Relaxed point defects in PrNiGe (I41md)

Each is one defect in a periodic cell, named by the atoms that it adds and removes. Nearby atoms may have rearranged, and its site needn't be the most stable one. Unless it was free, the lattice is the bulk crystal's, which may come from another functional.

One Pr vacancy (Ge18Ni18Pr17), relaxed in r2SCAN:
53
Lattice="6.2646 6.2646 7.0509 6.2646 -6.2646 7.0509 25.0583 0 14.1019" pbc="T T T"
Ni 2.068 0 2.251
Pr 4.168 -2.076 3.516
Pr 4.168 2.076 3.516
Ge 6.265 0 4.655
Ni 8.358 0 5.805
Pr 6.265 -2.082 7.045
Pr 6.265 2.082 7.045
Ge 8.342 -4.184 8.166
Ge 8.364 0 8.205
Ge 12.529 0 8.201
Ge 8.342 4.184 8.166
Ni 8.361 -2.105 9.321
Ni 8.361 2.105 9.321
Ni 12.529 -2.088 9.367
Ni 12.529 2.088 9.367
Pr 10.46 0 10.61
Pr 14.598 0 10.61
Ge 16.712 -2.081 11.704
Ge 16.712 2.081 11.704
Ge 12.529 -2.123 11.758
Ge 12.529 2.123 11.758
Ni 18.794 -2.102 12.849
Ni 18.794 2.102 12.849
Ni 14.627 -2.131 12.856
Ni 14.627 2.131 12.856
Pr 16.714 -4.183 14.091
Pr 16.679 0 14.087
Pr 20.909 0 14.087
Pr 16.714 4.183 14.091
Ge 18.794 -2.092 15.241
Ge 22.981 -2.081 15.217
Ge 18.794 2.092 15.241
Ge 22.981 2.081 15.217
Ni 22.961 -4.16 16.372
Ni 18.794 0 16.362
Ni 22.99 0 16.353
Ni 22.961 4.16 16.372
Pr 20.89 -2.076 17.618
Pr 25.058 -2.08 17.595
Pr 20.89 2.076 17.618
Pr 25.058 2.08 17.595
Ge 27.14 -4.183 18.755
Ge 22.975 0 18.752
Ge 27.142 0 18.752
Ge 27.14 4.183 18.755
Ni 29.225 -4.134 19.907
Ni 25.058 0 19.907
Ni 29.229 0 19.907
Ni 29.225 4.134 19.907
Pr 27.138 -2.082 21.142
Pr 27.138 2.082 21.142
Ge 29.223 0 22.307
Pr 31.323 0 24.675

One Ni vacancy (Ge18Ni17Pr18), relaxed in r2SCAN:
53
Lattice="6.2646 6.2646 7.0509 6.2646 -6.2646 7.0509 25.0583 0 14.1019" pbc="T T T"
Pr 0 0 0.001
Ni 2.099 0 2.259
Ge 6.265 0 4.664
Ni 8.341 0 5.816
Pr 6.265 -2.097 7.05
Pr 6.265 2.097 7.05
Pr 10.417 -2.067 7.055
Pr 10.417 2.067 7.055
Ge 8.35 -4.172 8.186
Ge 8.316 0 8.199
Ge 8.35 4.172 8.186
Ge 12.529 0 8.332
Ni 8.335 -2.094 9.332
Ni 12.529 -2.105 9.325
Ni 8.335 2.094 9.332
Ni 12.529 2.105 9.325
Pr 10.455 -4.159 10.561
Pr 14.603 -4.159 10.561
Pr 10.394 0 10.593
Pr 14.664 0 10.593
Pr 18.794 0 10.597
Pr 10.455 4.159 10.561
Pr 14.603 4.159 10.561
Ge 12.529 -2.07 11.708
Ge 16.724 -2.116 11.721
Ge 12.529 2.07 11.708
Ge 16.724 2.116 11.721
Ni 14.621 -2.093 12.843
Ni 14.621 2.093 12.843
Ni 18.794 -2.141 12.85
Ni 18.794 2.141 12.85
Pr 16.703 0 14.111
Pr 20.884 0 14.111
Ge 18.794 -2.094 15.217
Ge 22.973 -2.093 15.237
Ge 18.794 2.094 15.217
Ge 22.973 2.093 15.237
Ni 22.988 -4.171 16.383
Ni 18.794 0 16.369
Ni 22.96 0 16.361
Ni 22.988 4.171 16.383
Pr 25.058 -2.028 17.641
Pr 25.058 2.028 17.641
Ge 22.881 0 18.722
Ge 27.236 0 18.722
Ge 27.128 -4.148 18.772
Ge 27.128 4.148 18.772
Ni 29.231 -4.172 19.894
Ni 29.246 0 19.917
Ni 29.231 4.172 19.894
Pr 27.17 -2.067 21.157
Pr 27.17 2.067 21.157
Ge 29.272 0 22.301

One Ge vacancy (Ge17Ni18Pr18), relaxed in r2SCAN:
53
Lattice="6.2646 6.2646 7.0509 6.2646 -6.2646 7.0509 25.0583 0 14.1019" pbc="T T T"
Ni 2.091 0 2.288
Ge 6.265 0 4.665
Ni 8.338 0 5.818
Ge 8.36 -4.164 8.198
Ge 8.383 0 8.2
Ge 8.36 4.164 8.198
Ni 8.414 -2.08 9.326
Ni 8.414 2.08 9.326
Ni 12.529 -2.157 9.38
Ni 12.529 2.157 9.38
Pr 10.463 -4.174 10.574
Pr 14.595 -4.174 10.574
Pr 10.483 0 10.572
Pr 14.576 0 10.572
Pr 18.794 0 10.581
Pr 10.463 4.174 10.574
Pr 14.595 4.174 10.574
Ge 16.692 -2.091 11.707
Ge 16.692 2.091 11.707
Ge 12.529 -2.063 11.771
Ge 12.529 2.063 11.771
Ni 18.794 -2.081 12.822
Ni 18.794 2.081 12.822
Ni 14.63 -2.097 12.869
Ni 14.63 2.097 12.869
Pr 16.755 -4.178 14.098
Pr 20.832 -4.178 14.098
Pr 16.677 0 14.091
Pr 20.91 0 14.091
Pr 25.058 0 14.148
Pr 16.755 4.178 14.098
Pr 20.832 4.178 14.098
Ge 18.794 -2.065 15.195
Ge 22.963 -2.101 15.249
Ge 18.794 2.065 15.195
Ge 22.963 2.101 15.249
Ni 22.909 -4.184 16.377
Ni 18.794 0 16.368
Ni 22.968 0 16.39
Ni 22.909 4.184 16.377
Pr 25.058 -2.092 17.63
Pr 25.058 2.092 17.63
Ge 27.16 -4.173 18.758
Ge 22.931 0 18.776
Ge 27.185 0 18.776
Ge 27.16 4.173 18.758
Ni 25.058 0 19.79
Ni 29.222 -4.168 19.92
Ni 29.249 0 19.92
Ni 29.222 4.168 19.92
Pr 31.323 -2.076 21.161
Pr 31.323 2.076 21.161
Ge 29.204 0 22.302
